Relaxed surfaces of SbAsSe3 (Pnma)

Miller indices refer to the conventional cell with roughly a = 9.9 Å, b = 3.9 Å, c = 14.1 Å. A slab's termination, or an adsorbate's site, needn't be the most stable one. Unless it was free, the lattice is the bulk crystal's, which may come from another functional.

A (001) slab (4 As, 4 Sb and 12 Se atoms), relaxed in r2SCAN+D4:
20
Lattice="3.872 0 0 0 9.6829 0 0 0 27.0066" pbc="T T F"
Se 0.968 7.764 6.991
Sb 2.904 9.27 8.092
Se 2.904 4.735 8.327
As 0.968 6.208 9.285
Se 0.968 1.625 9.648
Se 2.904 7.996 10.355
As 2.904 3.453 10.59
Se 0.968 4.917 11.549
Sb 0.968 0.436 11.965
Se 2.904 2.01 12.969
Se 2.904 6.852 14.038
Sb 0.968 5.277 15.042
Se 0.968 0.076 15.458
As 2.904 8.295 16.417
Se 2.904 3.155 16.652
Se 0.968 6.466 17.358
As 0.968 1.366 17.721
Se 2.904 9.577 18.68
Sb 2.904 4.428 18.915
Se 0.968 2.922 20.015

A (102) slab (8 As, 8 Sb and 24 Se atoms), relaxed in r2SCAN+D4:
40
Lattice="3.872 0 0 0 23.82 0 0 0 24.3302" pbc="T T F"
Se 0.968 17.607 7.357
Se 2.904 2.857 7.702
As 0.968 4.444 7.879
Se 2.904 6.924 8.01
Sb 0.968 9.152 7.988
Se 2.904 11.155 8.115
Se 2.904 20.745 8.089
Sb 0.968 15.315 8.483
Se 0.968 0.069 8.631
As 2.904 18.465 9.121
As 0.968 21.397 9.76
Se 2.904 15.775 10.232
Sb 2.904 0.829 10.34
Se 0.968 4.581 10.309
Sb 2.904 6.603 10.565
Se 0.968 8.908 10.565
As 2.904 11.213 10.633
Se 0.968 12.846 10.777
Se 0.968 19.035 10.849
Se 2.904 22.295 11.544
Se 0.968 1.525 12.786
Se 2.904 4.785 13.481
Se 2.904 10.974 13.553
As 0.968 12.607 13.698
Se 2.904 14.912 13.765
Sb 0.968 17.217 13.765
Se 2.904 19.239 14.021
Sb 0.968 22.991 13.99
Se 0.968 8.045 14.098
As 2.904 2.423 14.57
As 0.968 5.355 15.209
Se 2.904 23.751 15.699
Sb 2.904 8.505 15.847
Se 0.968 3.075 16.242
Se 0.968 12.665 16.215
Sb 2.904 14.668 16.342
Se 0.968 16.896 16.32
As 2.904 19.376 16.451
Se 0.968 20.963 16.628
Se 2.904 6.213 16.973

A (103) slab (12 As, 12 Sb and 36 Se atoms), relaxed in r2SCAN+D4:
60
Lattice="3.872 0 0 0 32.1898 0 0 0 29.806" pbc="T T F"
Se 2.904 28.186 7.664
Se 0.968 31.328 7.807
Se 2.904 19.319 8.92
As 0.968 29.14 8.92
Sb 0.968 17.376 9.147
Sb 2.904 0.392 9.391
Se 2.904 15.144 9.66
As 0.968 12.692 9.977
Se 2.904 11.097 10.112
Se 2.904 30.611 10.981
Se 0.968 1.694 11.302
Se 2.904 5.096 11.32
Se 0.968 8.363 11.42
Se 0.968 21.431 11.416
As 2.904 19.707 11.5
Se 0.968 17.594 11.756
Sb 2.904 15.289 12.217
Se 0.968 13.269 12.348
As 0.968 6.071 12.73
Sb 0.968 31.811 12.941
As 2.904 2.971 13.031
Se 2.904 27.823 12.994
Sb 2.904 9.357 13.056
Sb 0.968 25.978 13.307
Se 2.904 23.527 13.907
As 0.968 21.459 14.046
Se 2.904 19.749 14.216
Se 0.968 3.93 14.425
Se 2.904 0.773 14.526
Se 2.904 7.166 14.5
Se 0.968 10.31 15.306
Se 0.968 16.703 15.28
Se 2.904 13.546 15.381
Se 0.968 29.917 15.59
As 2.904 28.207 15.76
Se 0.968 26.139 15.899
Sb 2.904 23.688 16.499
Sb 0.968 8.12 16.75
As 0.968 14.505 16.775
Se 0.968 21.843 16.812
Sb 2.904 17.855 16.865
As 2.904 11.405 17.076
Se 2.904 4.207 17.458
Sb 0.968 2.187 17.589
Se 2.904 32.072 18.05
As 0.968 29.959 18.306
Se 2.904 9.113 18.386
Se 2.904 28.235 18.39
Se 0.968 12.38 18.486
Se 2.904 15.782 18.504
Se 0.968 19.055 18.825
Se 0.968 6.379 19.694
As 2.904 4.784 19.829
Se 0.968 2.332 20.146
Sb 0.968 17.084 20.415
Sb 2.904 0.1 20.659
As 2.904 20.526 20.886
Se 0.968 30.347 20.886
Se 2.904 18.338 21.999
Se 0.968 21.48 22.141

A (101) slab (8 As, 8 Sb and 24 Se atoms), relaxed in r2SCAN+D4:
40
Lattice="3.872 0 0 0 16.915 0 0 0 32.068" pbc="T T F"
Se 2.904 15.299 7.134
As 0.968 15.409 8.705
Se 0.968 0.929 8.969
Se 2.904 4.037 9.007
As 0.968 5.5 9.661
Se 2.904 7.838 10.526
Sb 2.904 1.157 10.976
Sb 0.968 9.953 11.185
Se 2.904 15.493 11.249
Se 2.904 11.839 11.94
Se 0.968 4.912 12.023
Sb 2.904 6.76 12.897
Se 0.968 1.161 13.266
Sb 0.968 15.461 13.432
Se 0.968 8.947 13.58
As 2.904 11.099 14.339
Se 2.904 4.134 14.929
Se 0.968 12.588 15.048
As 2.904 1.16 15.494
Se 2.904 15.597 15.495
As 0.968 4.383 16.574
Se 0.968 6.861 16.573
Se 2.904 9.87 17.02
Se 0.968 1.409 17.139
As 0.968 11.359 17.729
Se 2.904 13.511 18.488
Sb 2.904 6.997 18.636
Se 2.904 4.382 18.802
Sb 0.968 15.698 19.172
Se 2.904 0.631 20.045
Se 0.968 10.619 20.128
Se 0.968 6.965 20.819
Sb 2.904 12.505 20.883
Sb 0.968 4.386 21.092
Se 0.968 14.62 21.542
As 2.904 0.043 22.407
Se 0.968 1.506 23.061
Se 2.904 4.614 23.099
As 2.904 7.048 23.363
Se 0.968 7.159 24.934
